Relaxed crystal structures

Nb2AlC (P63/mmc), relaxed in PBEsol:
{"group": "P6_3/mmc", "cell": {"a": 3.092, "c": 13.846}, "sites": [["Nb", "4f", "1/3", "2/3", 0.5888], ["Al", "2c", "1/3", "2/3", 0.25], ["C", "2a", 0, 0, 0]]}
